Relaxed structures: AgCdInS3

Superlattices of AgCdInS3 and NaCdInS3 were built with (010) interfaces. Each has n planes of Ag and then n of Na, and n was varied. Indices refer to the conventional cell of the ordered crystal (Cm). Each stands free: its atoms and lattice relaxed, so the two kinds of layer share one in-plane lattice. The two pure crystals are given unstrained, in the same structure.

AgCdInS3 (Cm), relaxed in PBEsol (VASP):
{"group": "Cm", "cell": {"a": 13.557, "b": 4.077, "c": 5.816, "beta": 115.35}, "sites": [["Ag", "2a", 0.0006, 0, 0.0036], ["Cd", "2a", 0.3362, 0, 0.3417], ["In", "2a", 0.1635, 0.5, 0.6822], ["S", "2a", 0.0008, 0.5, 0.7583], ["S", "2a", 0.1657, 0, 0.4291], ["S", "2a", 0.3322, 0.5, 0.082]]}

NaAgCd2In2S6 (Pm), 1 + 1 superlattice, relaxed in PBEsol (VASP):
{"group": "Pm", "cell": {"a": 5.932, "b": 4.073, "c": 12.437, "beta": 90.05}, "sites": [["Ag", "1b", 0.5046, 0.5, 0.5012], ["Cd", "1a", 0.003, 0, 0.3407], ["Cd", "1b", 0.5089, 0.5, 0.8304], ["In", "1a", 0.0214, 0, 0.658], ["In", "1b", 0.5173, 0.5, 0.17], ["Na", "1a", 0.0093, 0, 0.9993], ["S", "1a", 0.2592, 0, 0.4995], ["S", "1a", 0.2601, 0, 0.8193], ["S", "1a", 0.2699, 0, 0.1792], ["S", "1b", 0.7232, 0.5, 0.0027], ["S", "1b", 0.7507, 0.5, 0.3347], ["S", "1b", 0.7681, 0.5, 0.6632]]}

NaAgCd2In2S6 (Pm), 1 + 1 superlattice, relaxed in r2SCAN (VASP):
{"group": "Pm", "cell": {"a": 5.991, "b": 4.096, "c": 12.514, "beta": 90.01}, "sites": [["Ag", "1b", 0.5065, 0.5, 0.5009], ["Cd", "1a", 0.0033, 0, 0.3397], ["Cd", "1b", 0.5081, 0.5, 0.8317], ["In", "1a", 0.0212, 0, 0.6594], ["In", "1b", 0.517, 0.5, 0.1685], ["Na", "1a", 0.0087, 0, 0.9996], ["S", "1a", 0.2529, 0, 0.5004], ["S", "1a", 0.2581, 0, 0.82], ["S", "1a", 0.2718, 0, 0.1776], ["S", "1b", 0.7254, 0.5, 0.0031], ["S", "1b", 0.7512, 0.5, 0.3314], ["S", "1b", 0.7718, 0.5, 0.6656]]}

NaAgCd2In2S6 (Pc), 2 + 2 superlattice, relaxed in PBEsol (VASP):
{"group": "Pc", "cell": {"a": 5.966, "b": 8.128, "c": 13.745, "beta": 115.72}, "sites": [["Ag", "2a", 0.9949, 0.1262, 0.9976], ["Cd", "2a", 0.6541, 0.1201, 0.6633], ["Cd", "2a", 0.6649, 0.3694, 0.1661], ["In", "2a", 0.3149, 0.1212, 0.3344], ["In", "2a", 0.3186, 0.3709, 0.8371], ["Na", "2a", 0.9892, 0.3787, 0.5016], ["S", "2a", 0.2529, 0.1179, 0.4972], ["S", "2a", 0.2635, 0.3651, 0.001], ["S", "2a", 0.5459, 0.3745, 0.3249], ["S", "2a", 0.5727, 0.1241, 0.833], ["S", "2a", 0.9118, 0.3732, 0.6793], ["S", "2a", 0.9227, 0.1224, 0.1665]]}

NaAgCd2In2S6 (Pc), 2 + 2 superlattice, relaxed in r2SCAN (VASP):
{"group": "Pc", "cell": {"a": 6.019, "b": 8.173, "c": 13.855, "beta": 115.72}, "sites": [["Ag", "2a", 0.9951, 0.1262, 0.998], ["Cd", "2a", 0.6551, 0.1213, 0.6634], ["Cd", "2a", 0.6633, 0.371, 0.1656], ["In", "2a", 0.3155, 0.1222, 0.3347], ["In", "2a", 0.3183, 0.3718, 0.8371], ["Na", "2a", 0.988, 0.3769, 0.501], ["S", "2a", 0.2557, 0.1202, 0.4968], ["S", "2a", 0.2635, 0.369, 0], ["S", "2a", 0.5463, 0.3747, 0.3254], ["S", "2a", 0.5662, 0.1243, 0.8315], ["S", "2a", 0.9158, 0.3735, 0.6792], ["S", "2a", 0.9233, 0.1231, 0.1692]]}

NaCdInS3 (Cm), relaxed in PBEsol (VASP):
{"group": "Cm", "cell": {"a": 13.955, "b": 4.069, "c": 6.118, "beta": 115.92}, "sites": [["Cd", "2a", 0.3343, 0, 0.3398], ["In", "2a", 0.1651, 0.5, 0.6852], ["Na", "2a", 0.0003, 0, 0.0087], ["S", "2a", 0.0008, 0.5, 0.7245], ["S", "2a", 0.1771, 0, 0.4547], ["S", "2a", 0.3214, 0.5, 0.084]]}

NaCdInS3 (Cm), relaxed in r2SCAN (VASP):
{"group": "Cm", "cell": {"a": 14.023, "b": 4.094, "c": 6.129, "beta": 115.89}, "sites": [["Cd", "2a", 0.3348, 0, 0.3407], ["In", "2a", 0.1648, 0.5, 0.6846], ["Na", "2a", 0.0001, 0, 0.0082], ["S", "2a", 0.0017, 0.5, 0.7276], ["S", "2a", 0.176, 0, 0.4539], ["S", "2a", 0.3216, 0.5, 0.0818]]}
